Relaxed structures: Pnnm CrB4(101) on Fd-3m ZnAl2O4(100)

1 cell of CrB4(101) on 1 of ZnAl2O4(100), with [010] along [011]; the film is strained by +4.6% and +3.6% in the plane and −1.1% along its normal. The learned potential PET-MAD placed the film on the substrate, for up to three pairs of terminations. DFT then relaxed up to 6 Å on each side of the interface, with the rest of the substrate held and the rest of the film rigid, and the same atoms of each slab alone.

The interface (18 Al, 40 B, 10 Cr, 36 O and 9 Zn atoms), relaxed in r2SCAN+rVV10:
113
Lattice="5.7 0 0 0 5.7 0 0 0 43.2" pbc="T T F"
O 1.222 3.282 6.542
O 4.199 5.044 7.034
Al 5.586 4.091 7.123
Zn 2.373 2.898 7.93
O 5.65 1.139 8.836
Al 4.188 5.674 8.756
O 0.074 4.367 8.897
O 2.756 1.27 8.963
O 2.735 4.435 9.123
Al 1.321 0.015 9.183
Zn 5.686 2.701 9.965
O 4.08 0.008 10.826
O 1.575 0.033 10.97
Al 2.866 1.433 10.988
Al 2.852 4.278 10.989
O 1.579 2.838 11.096
O 4.114 2.848 11.088
Zn 5.621 0 12.003
O 2.85 1.587 12.887
O 2.85 4.113 12.887
Al 1.425 2.85 13.002
Al 4.275 2.85 13.002
O 0 1.587 13.116
O 0 4.113 13.116
Zn 2.85 0 14.009
O 1.263 2.85 14.902
O 4.437 2.85 14.902
Al 0 1.425 15.017
Al 0 4.275 15.017
O 1.263 0 15.132
O 4.437 0 15.132
Zn 2.85 2.85 16.025
O 0 1.263 16.918
O 0 4.437 16.918
Al 1.425 0 17.032
Al 4.275 0 17.032
O 2.85 1.263 17.147
O 2.85 4.437 17.147
Zn 0 2.85 18.04
O 1.587 0 18.933
O 4.113 0 18.933
Al 2.85 1.425 19.047
Al 2.85 4.275 19.047
O 1.587 2.85 19.162
O 4.113 2.85 19.162
Zn 0.001 5.648 20.046
O 2.854 1.581 20.949
O 2.852 4.116 20.966
O 0.007 1.578 21.107
Al 1.436 2.85 21.074
Al 4.271 2.852 21.058
O 0.009 4.085 21.194
Zn 2.934 0.014 22.102
Al 5.679 1.345 22.919
O 1.254 2.772 22.988
O 4.425 2.784 22.997
Al 5.648 4.218 23.14
O 4.544 5.671 23.118
O 1.282 5.687 23.228
Zn 2.869 2.996 24.219
Al 1.761 5.394 24.944
O 0.194 4.273 25.026
O 2.843 1.14 25.065
B 2.597 3.78 26.248
B 3.605 0.913 26.296
B 0.765 3.758 26.274
B 5.34 0.996 26.586
Cr 1.669 1.736 26.868
Cr 4.578 4.669 26.91
B 3.671 2.63 27.193
B 2.576 5.408 27.246
B 5.5 2.675 27.274
B 0.747 5.511 27.31
B 2.654 2.241 28.702
B 3.55 5.089 28.724
B 0.875 2.42 28.803
B 5.331 5.273 28.814
Cr 1.685 0.289 29.224
Cr 4.514 3.144 29.221
B 3.742 1.038 29.646
B 2.463 3.882 29.645
B 5.52 1.202 29.738
B 0.689 4.046 29.736
B 2.689 0.729 31.119
B 3.515 3.587 31.119
B 0.904 0.936 31.227
B 5.302 3.79 31.226
Cr 4.527 1.649 31.636
Cr 1.677 4.498 31.634
B 2.456 2.358 32.043
B 3.76 5.214 32.046
B 0.673 2.568 32.149
B 5.544 5.408 32.153
B 3.523 2.083 33.502
B 2.689 4.934 33.505
B 5.293 2.313 33.614
B 0.921 5.16 33.614
Cr 4.535 0.152 34.002
Cr 1.679 3.002 34.001
B 2.431 0.849 34.428
B 3.78 3.699 34.43
B 0.665 1.115 34.564
B 5.547 3.965 34.563
B 3.523 0.627 36.011
B 2.692 3.477 36.017
B 5.303 0.872 36.123
B 0.914 3.722 36.121
Cr 1.678 1.544 36.348
Cr 4.536 4.396 36.349
B 3.837 2.301 36.598
B 2.38 5.151 36.598
B 5.502 2.543 36.743
B 0.714 5.392 36.746

The strained slab of Pnnm CrB4(101) alone (40 B and 10 Cr atoms), relaxed in r2SCAN+rVV10:
50
Lattice="5.7 0 0 0 5.7 0 0 0 24" pbc="T T F"
B 3.669 0.846 6.801
B 2.728 3.695 6.801
B 5.319 1.055 6.929
B 1.078 3.905 6.93
Cr 1.784 1.857 7.272
Cr 4.614 4.707 7.271
B 3.855 2.545 7.47
B 2.543 5.395 7.469
B 5.619 2.745 7.585
B 0.779 5.596 7.584
B 2.769 2.248 9.076
B 3.629 5.098 9.075
B 0.978 2.431 9.185
B 5.42 5.282 9.186
Cr 1.776 0.316 9.613
Cr 4.622 3.167 9.613
B 3.834 1.052 10.001
B 2.564 3.902 10
B 5.616 1.22 10.091
B 0.783 4.07 10.089
B 2.786 0.751 11.483
B 3.611 3.609 11.483
B 1 0.958 11.591
B 5.398 3.811 11.59
Cr 4.623 1.671 12
Cr 1.774 4.519 11.998
B 2.552 2.38 12.407
B 3.856 5.236 12.41
B 0.769 2.59 12.513
B 5.641 5.43 12.517
B 3.62 2.105 13.866
B 2.786 4.955 13.869
B 5.389 2.335 13.978
B 1.017 5.182 13.978
Cr 4.632 0.174 14.366
Cr 1.775 3.024 14.366
B 2.528 0.871 14.792
B 3.877 3.721 14.794
B 0.762 1.137 14.928
B 5.643 3.987 14.927
B 3.619 0.649 16.376
B 2.789 3.499 16.381
B 5.4 0.894 16.487
B 1.011 3.744 16.485
Cr 1.774 1.566 16.712
Cr 4.633 4.417 16.713
B 3.934 2.323 16.962
B 2.476 5.173 16.962
B 5.599 2.564 17.108
B 0.81 5.414 17.11

The interface (18 Al, 40 B, 10 Cr, 36 O and 9 Zn atoms), relaxed in r2SCAN+rVV10:
113
Lattice="5.7 0 0 0 5.7 0 0 0 44.8" pbc="T T F"
O 1.256 3.025 7.243
O 4.094 4.468 7.752
Al 5.627 3.745 7.919
Zn 2.728 3.066 8.384
O 5.605 1.133 9.421
Al 4.187 5.598 9.48
O 2.794 1.261 9.565
O 0.087 4.39 9.577
Al 1.339 0.063 9.791
O 2.712 4.457 9.808
Zn 5.699 2.673 10.628
O 4.083 0.008 11.485
O 1.557 0.072 11.595
Al 2.865 1.448 11.61
Al 2.824 4.29 11.646
O 4.112 2.855 11.736
O 1.567 2.847 11.754
Zn 5.629 0.003 12.656
O 2.85 1.587 13.536
O 2.85 4.113 13.536
Al 1.425 2.85 13.651
Al 4.275 2.85 13.651
O 0 1.587 13.765
O 0 4.113 13.765
Zn 2.85 0 14.658
O 1.263 2.85 15.552
O 4.437 2.85 15.552
Al 0 1.425 15.666
Al 0 4.275 15.666
O 1.263 0 15.781
O 4.437 0 15.781
Zn 2.85 2.85 16.674
O 0 1.263 17.567
O 0 4.437 17.567
Al 1.425 0 17.681
Al 4.275 0 17.681
O 2.85 1.263 17.796
O 2.85 4.437 17.796
Zn 0 2.85 18.689
O 1.587 0 19.582
O 4.113 0 19.582
Al 2.85 1.425 19.697
Al 2.85 4.275 19.697
O 1.587 2.85 19.811
O 4.113 2.85 19.811
Zn 5.698 5.686 20.69
O 2.85 1.571 21.614
O 2.849 4.117 21.617
Al 1.442 2.843 21.713
Al 4.271 2.844 21.7
O 0.022 1.589 21.777
O 0.024 4.093 21.794
Zn 2.872 5.689 22.817
Al 5.658 1.381 23.626
O 1.229 2.828 23.649
O 4.452 2.832 23.618
Al 5.653 4.289 23.654
O 4.54 5.69 23.705
O 1.236 5.698 23.971
Zn 2.858 2.787 24.773
O 3.003 1.217 25.843
O 2.897 4.391 25.757
Al 1.632 5.678 25.792
B 3.361 4.583 27.142
B 3.514 0.735 27.152
B 0.62 1.642 27.265
B 0.518 3.357 27.341
Cr 5.506 5.425 27.685
Cr 2.565 2.544 27.846
B 1.833 0.531 28.131
B 4.657 1.742 28.074
B 4.526 3.559 28.074
B 1.709 4.426 28.181
B 4.979 0.698 29.565
B 2.133 1.585 29.605
B 4.815 4.611 29.634
B 1.952 3.377 29.705
Cr 4.076 2.563 30.109
Cr 1.219 5.417 30.098
B 3.342 0.507 30.511
B 0.481 1.778 30.517
B 0.316 3.559 30.599
B 3.184 4.432 30.6
B 0.792 0.727 31.988
B 3.634 1.553 31.988
B 3.432 3.34 32.095
B 0.585 4.642 32.096
Cr 5.572 2.565 32.505
Cr 2.724 5.415 32.503
B 4.863 0.494 32.912
B 2.007 1.798 32.915
B 1.813 3.582 33.022
B 4.653 4.411 33.018
B 2.288 0.728 34.374
B 5.138 1.562 34.371
B 4.908 3.331 34.483
B 2.061 4.659 34.483
Cr 1.369 2.574 34.871
Cr 4.219 5.417 34.87
B 0.672 0.47 35.297
B 3.522 1.819 35.299
B 3.256 3.585 35.432
B 0.406 4.403 35.433
B 3.744 0.731 36.886
B 0.894 1.561 36.88
B 0.649 3.341 36.992
B 3.499 4.653 36.99
Cr 2.826 2.575 37.218
Cr 5.677 5.416 37.217
B 2.07 0.418 37.467
B 4.92 1.875 37.467
B 4.679 3.54 37.613
B 1.829 4.452 37.615
